Relaxed structures from a DFT study of Sb substituting for Si at the (211) twin boundary in C11b MoSi2

They can include metastable forms and reference structures, such as a clean host or a free molecule. Learned potentials proposed many of the starting structures, and made any amorphous part.

A periodic cell (Mo54SbSi107), relaxed in r2SCAN with the first 27 atoms held:
162
Lattice="9.3072 3.9741 0 -2.8638 7.9482 0 0 0 25.7905" pbc="T T T"
Si 2.416 1.408 0
Mo 4.375 2.888 0
Si -0.39 4.099 0
Si 6.769 4.099 0
Si 4.564 5.382 0
Mo -0.637 6.862 0
Mo 6.523 6.862 0
Si 1.757 8.073 0
Si 6.712 9.357 0
Si 1.405 5.664 1.226
Si 8.564 5.664 1.226
Si 3.553 9.638 1.226
Mo 1.447 3.079 1.564
Mo 3.594 7.053 1.564
Mo 5.742 11.027 1.564
Si 3.587 4.451 1.991
Si -1.425 8.425 1.991
Si 5.735 8.425 1.991
Si 3.587 4.451 23.8
Si -1.425 8.425 23.8
Si 5.735 8.425 23.8
Mo 1.447 3.079 24.226
Mo 3.594 7.053 24.226
Mo 5.742 11.027 24.226
Si 1.405 5.664 24.564
Si 8.564 5.664 24.564
Si 3.553 9.638 24.564
Si 3.615 1.918 2.434
Si -1.397 5.893 2.435
Si 5.763 5.893 2.433
Mo 5.719 3.321 2.935
Mo 0.707 7.295 2.936
Mo 7.866 7.295 2.937
Si 0.69 4.712 3.414
Si 7.851 4.714 3.415
Si 2.838 8.687 3.412
Si 0.722 2.184 3.837
Si 2.87 6.158 3.835
Si 5.019 10.133 3.834
Mo 2.864 3.578 4.319
Mo -2.148 7.553 4.321
Mo 5.012 7.553 4.318
Si 5.007 4.989 4.81
Si -0.007 8.962 4.814
Si 7.153 8.964 4.815
Si 5.019 2.449 5.235
Si 0.005 6.423 5.238
Si 7.166 6.425 5.239
Mo 0 3.843 5.737
Mo 7.16 3.846 5.735
Mo 2.149 7.817 5.732
Si -0.005 1.265 6.2
Si 2.144 5.236 6.192
Si 4.297 9.217 6.185
Si 2.147 2.701 6.658
Si 4.298 6.68 6.655
Si 6.441 10.655 6.665
Mo 4.291 4.098 7.121
Mo -0.722 8.073 7.128
Mo 6.438 8.076 7.127
Si -0.732 5.493 7.621
Si 6.434 5.496 7.622
Si 1.421 9.466 7.616
Si 6.446 2.959 8.046
Si 1.434 6.929 8.03
Si -0.717 2.954 8.051
Mo 1.429 4.361 8.537
Mo 8.586 4.367 8.547
Mo 3.583 8.348 8.52
Si 1.418 1.785 9.028
Si 3.583 5.746 8.996
Si 5.716 9.738 9.028
Si 3.604 3.211 9.438
Si -1.424 7.207 9.459
Si 5.746 7.204 9.456
Mo -1.436 4.624 9.93
Mo 5.732 4.627 9.922
Mo 0.725 8.593 9.924
Si 0.667 6.001 10.355
Si 7.821 6.029 10.432
Si 2.822 10.018 10.442
Si 2.9 7.493 10.75
Si 0.688 3.484 10.891
Si 7.856 3.493 10.887
Mo 0.672 0.897 11.308
Mo 2.868 4.819 11.256
Mo 4.982 8.841 11.31
Si 2.88 2.282 11.658
Si -2.147 6.248 11.662
Si 5.033 6.245 11.67
Si -0.288 2.554 12.895
Si 4.677 3.834 12.897
Mo -0.172 5.011 12.896
Mo 7.072 5.055 12.895
Sb 1.882 6.562 12.895
Si 6.798 7.803 12.896
Si -0.462 7.899 12.897
Mo 2.066 9.123 12.895
Si 4.049 10.518 12.895
Si 2.878 2.282 14.132
Si -2.149 6.248 14.129
Si 5.031 6.246 14.12
Mo 0.67 0.897 14.483
Mo 2.865 4.819 14.535
Mo 4.98 8.841 14.481
Si 0.686 3.484 14.899
Si 7.854 3.494 14.904
Si 2.898 7.493 15.04
Si 2.82 10.018 15.348
Si 0.664 6.001 15.435
Si 7.819 6.03 15.358
Mo -1.438 4.624 15.861
Mo 5.73 4.627 15.867
Mo 0.723 8.593 15.866
Si -1.426 7.207 16.332
Si 5.744 7.204 16.335
Si 3.602 3.212 16.353
Si 1.416 1.785 16.762
Si 3.58 5.747 16.794
Si 5.713 9.739 16.762
Mo 8.584 4.367 17.244
Mo 1.426 4.361 17.254
Mo 3.581 8.348 17.271
Si -0.718 2.954 17.74
Si 6.444 2.959 17.744
Si 1.432 6.929 17.76
Si -0.734 5.493 18.17
Si 6.432 5.496 18.168
Si 1.42 9.467 18.174
Mo 4.29 4.098 18.669
Mo -0.723 8.073 18.662
Mo 6.437 8.076 18.663
Si 2.146 2.701 19.132
Si 4.296 6.681 19.136
Si 6.44 10.656 19.125
Si -0.006 1.265 19.59
Si 2.143 5.236 19.598
Si 4.296 9.217 19.606
Mo -0.001 3.843 20.053
Mo 7.159 3.846 20.055
Mo 2.148 7.817 20.059
Si 5.018 2.45 20.555
Si 0.004 6.424 20.552
Si 7.165 6.425 20.551
Si 5.005 4.989 20.98
Si -0.008 8.962 20.977
Si 7.152 8.964 20.975
Mo 2.863 3.578 21.471
Mo -2.149 7.553 21.469
Mo 5.012 7.553 21.473
Si 0.722 2.184 21.953
Si 2.87 6.158 21.955
Si 5.019 10.133 21.956
Si 0.69 4.712 22.376
Si 7.85 4.714 22.375
Si 2.838 8.687 22.378
Mo 5.718 3.321 22.855
Mo 0.706 7.295 22.854
Mo 7.866 7.295 22.854
Si 3.614 1.918 23.356
Si -1.397 5.893 23.355
Si 5.763 5.893 23.357

A slab (Mo54SbSi107), relaxed in r2SCAN with the first 27 atoms held:
162
Lattice="9.3072 3.9741 0 -2.8638 7.9482 0 0 0 37.88" pbc="T T F"
Si 3.594 4.459 16.245
Si -1.418 8.433 16.245
Si 5.742 8.433 16.245
Mo 1.453 3.088 16.674
Mo 3.601 7.062 16.674
Mo 5.749 11.036 16.674
Si 1.408 5.668 17.004
Si 8.568 5.668 17.004
Si 3.556 9.642 17.004
Si 2.414 1.414 18.241
Mo 4.373 2.893 18.238
Si -0.395 4.103 18.222
Si 6.764 4.103 18.222
Si 4.562 5.388 18.241
Mo -0.639 6.867 18.238
Mo 6.521 6.867 18.238
Si 1.752 8.077 18.222
Si 6.71 9.362 18.241
Si 1.387 5.667 19.472
Si 8.547 5.667 19.472
Si 3.535 9.641 19.472
Mo 1.431 3.083 19.799
Mo 3.579 7.056 19.799
Mo 5.727 11.031 19.799
Si 3.576 4.454 20.228
Si -1.435 8.428 20.228
Si 5.724 8.428 20.228
Si 2.682 2.358 6.5
Si 4.83 6.332 6.5
Si 6.977 10.307 6.5
Mo 0.689 0.852 6.986
Mo 2.837 4.826 6.986
Mo 4.985 8.8 6.986
Si 0.677 3.493 7.382
Si 7.837 3.493 7.382
Si 2.825 7.467 7.382
Si 0.742 5.977 7.827
Si 7.902 5.977 7.827
Si 2.89 9.951 7.827
Mo -1.43 4.635 8.3
Mo 5.73 4.635 8.3
Mo 0.718 8.609 8.3
Si 3.605 3.22 8.678
Si -1.406 7.194 8.678
Si 5.753 7.194 8.678
Si 1.425 1.798 9.207
Si 3.573 5.772 9.207
Si 5.721 9.746 9.207
Mo 1.433 4.366 9.721
Mo 8.592 4.366 9.721
Mo 3.581 8.34 9.721
Si -0.712 2.965 10.15
Si 6.448 2.965 10.15
Si 1.436 6.939 10.15
Si -0.714 5.508 10.584
Si 6.445 5.508 10.584
Si 1.434 9.482 10.584
Mo 4.307 4.109 11.09
Mo -0.704 8.084 11.09
Mo 6.455 8.084 11.09
Si 2.161 2.71 11.557
Si 4.309 6.684 11.557
Si 6.457 10.659 11.557
Si 0.007 1.279 12.024
Si 2.155 5.253 12.024
Si 4.303 9.227 12.024
Mo 0.008 3.852 12.501
Mo 7.167 3.852 12.501
Mo 2.156 7.826 12.501
Si 5.029 2.456 12.981
Si 0.018 6.43 12.981
Si 7.177 6.43 12.981
Si 5.014 4.998 13.4
Si 0.003 8.972 13.4
Si 7.162 8.972 13.4
Mo 2.876 3.588 13.909
Mo -2.136 7.562 13.909
Mo 5.023 7.562 13.909
Si 0.733 2.192 14.389
Si 2.881 6.167 14.389
Si 5.029 10.141 14.389
Si 0.699 4.723 14.807
Si 7.859 4.723 14.807
Si 2.847 8.697 14.807
Mo 5.726 3.33 15.302
Mo 0.715 7.305 15.302
Mo 7.874 7.305 15.302
Si 3.62 1.927 15.788
Si -1.392 5.901 15.788
Si 5.768 5.901 15.788
Si 3.602 1.924 20.686
Si -1.409 5.898 20.685
Si 5.75 5.897 20.686
Mo 5.708 3.325 21.182
Mo 0.696 7.299 21.182
Mo 7.856 7.299 21.181
Si 0.681 4.717 21.666
Si 7.84 4.716 21.665
Si 2.828 8.69 21.667
Si 0.714 2.186 22.085
Si 2.861 6.16 22.086
Si 5.009 10.134 22.085
Mo 2.853 3.581 22.562
Mo -2.158 7.555 22.562
Mo 5.001 7.555 22.562
Si 4.992 4.994 23.071
Si -0.019 8.969 23.072
Si 7.141 8.968 23.07
Si 5.009 2.453 23.491
Si -0.001 6.427 23.49
Si 7.158 6.427 23.488
Mo -0.008 3.848 23.985
Mo 7.151 3.847 23.984
Mo 2.139 7.821 23.988
Si -0.01 1.269 24.458
Si 2.136 5.244 24.463
Si 4.284 9.216 24.459
Si 2.136 2.707 24.928
Si 4.282 6.679 24.928
Si 6.432 10.654 24.924
Mo 4.28 4.103 25.374
Mo -0.728 8.078 25.375
Mo 6.428 8.076 25.371
Si -0.726 5.504 25.854
Si 6.434 5.502 25.852
Si 1.424 9.475 25.857
Si -0.723 2.958 26.325
Si 6.435 2.958 26.322
Si 1.423 6.933 26.337
Mo 1.422 4.358 26.797
Mo 8.584 4.358 26.79
Mo 3.572 8.332 26.794
Si 1.413 1.781 27.304
Si 3.555 5.757 27.309
Si 5.707 9.731 27.296
Si 3.56 3.211 27.733
Si -1.443 7.189 27.734
Si 5.709 7.19 27.726
Mo -1.457 4.614 28.151
Mo 5.709 4.614 28.157
Mo 0.697 8.587 28.174
Si 0.687 6.01 28.702
Si 7.849 6.02 28.672
Si 2.842 9.999 28.671
Si 0.718 3.472 29.201
Si 7.886 3.475 29.193
Si 2.856 7.441 29.222
Mo 0.701 0.913 29.581
Mo 2.855 4.881 29.58
Mo 4.997 8.864 29.578
Si -2.149 6.228 30.045
Si 5.021 6.226 30.041
Si 2.87 2.257 30.067
Si 4.952 3.723 30.485
Si -0.041 7.713 30.511
Si 7.089 7.702 30.479
Mo -0.095 5.051 30.9
Mo 7.104 5.076 30.897
Mo 2.12 9.086 30.894
Si -0.214 2.595 31.369
Si 4.117 10.566 31.367
Sb 2.013 6.472 31.88

A slab (Mo54SbSi107), relaxed in r2SCAN with the first 27 atoms held:
162
Lattice="9.3072 3.9741 0 -2.8638 7.9482 0 0 0 37.88" pbc="T T F"
Si 3.594 4.459 16.245
Si -1.418 8.433 16.245
Si 5.742 8.433 16.245
Mo 1.453 3.088 16.674
Mo 3.601 7.062 16.674
Mo 5.749 11.036 16.674
Si 1.408 5.668 17.004
Si 8.568 5.668 17.004
Si 3.556 9.642 17.004
Si 2.414 1.414 18.241
Mo 4.373 2.893 18.238
Si -0.395 4.103 18.222
Si 6.764 4.103 18.222
Si 4.562 5.388 18.241
Mo -0.639 6.867 18.238
Mo 6.521 6.867 18.238
Si 1.752 8.077 18.222
Si 6.71 9.362 18.241
Si 1.387 5.667 19.472
Si 8.547 5.667 19.472
Si 3.535 9.641 19.472
Mo 1.431 3.083 19.799
Mo 3.579 7.056 19.799
Mo 5.727 11.031 19.799
Si 3.576 4.454 20.228
Si -1.435 8.428 20.228
Si 5.724 8.428 20.228
Si 2.682 2.359 6.5
Si 4.83 6.333 6.5
Si 6.978 10.307 6.5
Mo 0.69 0.853 6.986
Mo 2.837 4.827 6.986
Mo 4.985 8.801 6.986
Si 0.677 3.493 7.382
Si 7.837 3.493 7.382
Si 2.825 7.467 7.382
Si 0.742 5.977 7.827
Si 7.902 5.977 7.827
Si 2.89 9.951 7.827
Mo -1.429 4.636 8.3
Mo 5.73 4.636 8.3
Mo 0.718 8.61 8.3
Si 3.606 3.22 8.678
Si -1.406 7.194 8.678
Si 5.753 7.194 8.678
Si 1.425 1.799 9.207
Si 3.573 5.773 9.207
Si 5.721 9.747 9.207
Mo 1.433 4.366 9.72
Mo 8.592 4.366 9.72
Mo 3.581 8.34 9.72
Si -0.712 2.966 10.15
Si 6.448 2.966 10.15
Si 1.436 6.94 10.15
Si -0.714 5.508 10.584
Si 6.445 5.508 10.584
Si 1.434 9.482 10.584
Mo 4.307 4.11 11.089
Mo -0.704 8.084 11.089
Mo 6.455 8.084 11.089
Si 2.161 2.71 11.557
Si 4.309 6.685 11.557
Si 6.457 10.659 11.557
Si 0.008 1.279 12.024
Si 2.156 5.253 12.024
Si 4.303 9.227 12.024
Mo 0.008 3.852 12.5
Mo 7.167 3.852 12.5
Mo 2.156 7.826 12.5
Si 5.029 2.456 12.981
Si 0.018 6.43 12.981
Si 7.177 6.43 12.981
Si 5.015 4.998 13.4
Si 0.003 8.972 13.4
Si 7.162 8.972 13.4
Mo 2.876 3.588 13.909
Mo -2.136 7.562 13.909
Mo 5.024 7.562 13.909
Si 0.733 2.193 14.389
Si 2.881 6.167 14.39
Si 5.029 10.141 14.39
Si 0.699 4.723 14.807
Si 7.859 4.723 14.807
Si 2.847 8.697 14.807
Mo 5.726 3.331 15.301
Mo 0.715 7.305 15.301
Mo 7.874 7.305 15.301
Si 3.62 1.927 15.789
Si -1.391 5.901 15.789
Si 5.768 5.901 15.789
Si 3.602 1.924 20.689
Si -1.409 5.898 20.688
Si 5.751 5.897 20.687
Mo 5.709 3.326 21.179
Mo 0.697 7.3 21.18
Mo 7.856 7.3 21.18
Si 0.681 4.717 21.668
Si 7.841 4.717 21.667
Si 2.829 8.691 21.666
Si 0.714 2.186 22.087
Si 2.861 6.16 22.088
Si 5.01 10.134 22.086
Mo 2.854 3.582 22.561
Mo -2.158 7.556 22.559
Mo 5.002 7.556 22.56
Si 4.994 4.996 23.072
Si -0.018 8.969 23.076
Si 7.142 8.97 23.074
Si 5.011 2.452 23.491
Si -0.002 6.427 23.493
Si 7.16 6.427 23.491
Mo -0.006 3.848 23.985
Mo 7.151 3.847 23.982
Mo 2.141 7.823 23.981
Si -0.01 1.271 24.463
Si 2.137 5.246 24.462
Si 4.286 9.218 24.459
Si 2.136 2.707 24.927
Si 4.285 6.681 24.929
Si 6.434 10.655 24.931
Mo 4.283 4.105 25.369
Mo -0.737 8.076 25.369
Mo 6.431 8.078 25.37
Si -0.727 5.51 25.866
Si 6.439 5.503 25.855
Si 1.42 9.479 25.87
Si -0.721 2.96 26.331
Si 6.439 2.957 26.327
Si 1.426 6.931 26.32
Mo 1.423 4.373 26.799
Mo 8.582 4.356 26.785
Mo 3.583 8.332 26.791
Si 1.413 1.783 27.299
Si 3.557 5.761 27.302
Si 5.718 9.737 27.303
Si 3.562 3.215 27.724
Si 5.714 7.187 27.728
Si -1.417 7.199 27.778
Mo 0.719 8.613 28.104
Mo -1.458 4.607 28.158
Mo 5.711 4.623 28.162
Si 0.669 6.038 28.694
Si 7.866 6.01 28.689
Si 2.823 9.995 28.677
Si 0.729 3.458 29.206
Si 7.876 3.466 29.205
Si 2.844 7.474 29.194
Mo 0.675 0.913 29.561
Mo 2.845 4.87 29.595
Mo 4.996 8.854 29.582
Si 2.859 2.197 29.999
Si -2.127 6.232 30.046
Si 5.006 6.23 30.053
Si 4.95 3.726 30.463
Si 7.082 7.693 30.471
Mo -0.078 5.052 30.93
Mo 7.083 5.065 30.919
Mo 2.074 9.07 30.918
Si -0.199 2.587 31.341
Si 1.902 6.58 31.275
Si 4.092 10.511 31.361
Sb -0.434 7.858 31.806

A slab (Mo54SbSi107), relaxed in r2SCAN with the first 27 atoms held:
162
Lattice="9.3072 3.9741 0 -2.8638 7.9482 0 0 0 37.88" pbc="T T F"
Si 3.594 4.459 16.245
Si -1.418 8.433 16.245
Si 5.742 8.433 16.245
Mo 1.453 3.088 16.674
Mo 3.601 7.062 16.674
Mo 5.749 11.036 16.674
Si 1.408 5.668 17.004
Si 8.568 5.668 17.004
Si 3.556 9.642 17.004
Si 2.414 1.414 18.241
Mo 4.373 2.893 18.238
Si -0.395 4.103 18.222
Si 6.764 4.103 18.222
Si 4.562 5.388 18.241
Mo -0.639 6.867 18.238
Mo 6.521 6.867 18.238
Si 1.752 8.077 18.222
Si 6.71 9.362 18.241
Si 1.387 5.667 19.472
Si 8.547 5.667 19.472
Si 3.535 9.641 19.472
Mo 1.431 3.083 19.799
Mo 3.579 7.056 19.799
Mo 5.727 11.031 19.799
Si 3.576 4.454 20.228
Si -1.435 8.428 20.228
Si 5.724 8.428 20.228
Si 2.682 2.359 6.5
Si 4.83 6.333 6.5
Si 6.978 10.307 6.5
Mo 0.69 0.852 6.986
Mo 2.838 4.826 6.986
Mo 4.986 8.8 6.986
Si 0.678 3.493 7.382
Si 7.837 3.493 7.382
Si 2.826 7.467 7.382
Si 0.743 5.977 7.827
Si 7.902 5.977 7.827
Si 2.89 9.951 7.827
Mo -1.429 4.635 8.3
Mo 5.73 4.635 8.3
Mo 0.719 8.609 8.3
Si 3.606 3.22 8.678
Si -1.406 7.194 8.678
Si 5.754 7.194 8.678
Si 1.425 1.798 9.207
Si 3.573 5.772 9.207
Si 5.721 9.747 9.207
Mo 1.433 4.366 9.721
Mo 8.593 4.366 9.721
Mo 3.581 8.34 9.721
Si -0.711 2.966 10.15
Si 6.448 2.965 10.15
Si 1.436 6.94 10.15
Si -0.714 5.508 10.584
Si 6.446 5.508 10.584
Si 1.434 9.482 10.584
Mo 4.308 4.11 11.089
Mo -0.704 8.084 11.089
Mo 6.455 8.084 11.089
Si 2.161 2.71 11.557
Si 4.309 6.684 11.557
Si 6.457 10.659 11.557
Si 0.008 1.279 12.024
Si 2.156 5.253 12.024
Si 4.304 9.227 12.024
Mo 0.008 3.852 12.501
Mo 7.167 3.852 12.501
Mo 2.156 7.826 12.501
Si 5.029 2.456 12.981
Si 0.018 6.43 12.981
Si 7.177 6.431 12.981
Si 5.015 4.998 13.4
Si 0.003 8.972 13.4
Si 7.163 8.972 13.4
Mo 2.876 3.588 13.909
Mo -2.136 7.562 13.909
Mo 5.024 7.562 13.909
Si 0.733 2.193 14.389
Si 2.881 6.167 14.39
Si 5.029 10.141 14.39
Si 0.699 4.723 14.807
Si 7.859 4.723 14.807
Si 2.847 8.697 14.807
Mo 5.726 3.331 15.302
Mo 0.715 7.305 15.301
Mo 7.874 7.305 15.301
Si 3.62 1.927 15.788
Si -1.392 5.901 15.788
Si 5.768 5.901 15.788
Si 3.602 1.924 20.687
Si -1.409 5.898 20.687
Si 5.75 5.897 20.688
Mo 5.708 3.325 21.181
Mo 0.696 7.3 21.181
Mo 7.855 7.3 21.181
Si 0.68 4.717 21.666
Si 7.839 4.717 21.666
Si 2.827 8.691 21.666
Si 0.713 2.186 22.085
Si 2.861 6.16 22.085
Si 5.009 10.134 22.085
Mo 2.854 3.582 22.562
Mo -2.159 7.556 22.56
Mo 5.001 7.555 22.562
Si 4.99 4.994 23.075
Si -0.02 8.971 23.074
Si 7.14 8.969 23.072
Si 5.009 2.453 23.489
Si -0.002 6.429 23.49
Si 7.158 6.426 23.488
Mo -0.009 3.847 23.985
Mo 7.149 3.848 23.984
Mo 2.14 7.821 23.983
Si -0.01 1.27 24.461
Si 2.136 5.245 24.46
Si 4.283 9.22 24.459
Si 2.133 2.703 24.935
Si 4.281 6.68 24.927
Si 6.431 10.656 24.925
Mo 4.277 4.101 25.382
Mo -0.737 8.078 25.368
Mo 6.428 8.078 25.373
Si -0.726 5.505 25.85
Si 1.425 9.478 25.848
Si 6.434 5.503 25.85
Si -0.719 2.955 26.326
Si 6.431 2.957 26.332
Si 1.417 6.941 26.341
Mo 1.416 4.358 26.79
Mo 8.583 4.361 26.792
Mo 3.58 8.335 26.791
Si 1.438 1.782 27.341
Si 3.553 5.749 27.302
Si 5.704 9.737 27.288
Si -1.445 7.197 27.737
Si 5.703 7.191 27.732
Si 3.546 3.204 27.771
Mo 0.722 8.551 28.128
Mo -1.459 4.615 28.154
Mo 5.711 4.619 28.158
Si 0.696 6.014 28.665
Si 7.839 6.027 28.67
Si 2.795 9.983 28.674
Si 0.691 3.475 29.167
Si 7.882 3.476 29.195
Si 2.872 7.42 29.2
Mo 0.667 0.902 29.593
Mo 2.847 4.89 29.599
Mo 4.983 8.864 29.573
Si -2.153 6.234 30.044
Si 5.009 6.231 30.049
Si 4.99 3.728 30.445
Si -0.027 7.725 30.406
Si 7.077 7.737 30.483
Mo -0.07 5.104 30.896
Mo 7.103 5.093 30.897
Mo 2.181 9.032 30.929
Sb 2.609 2.484 31.213
Si -0.233 2.607 31.379
Si 1.926 6.606 31.409
Si 4.128 10.562 31.372
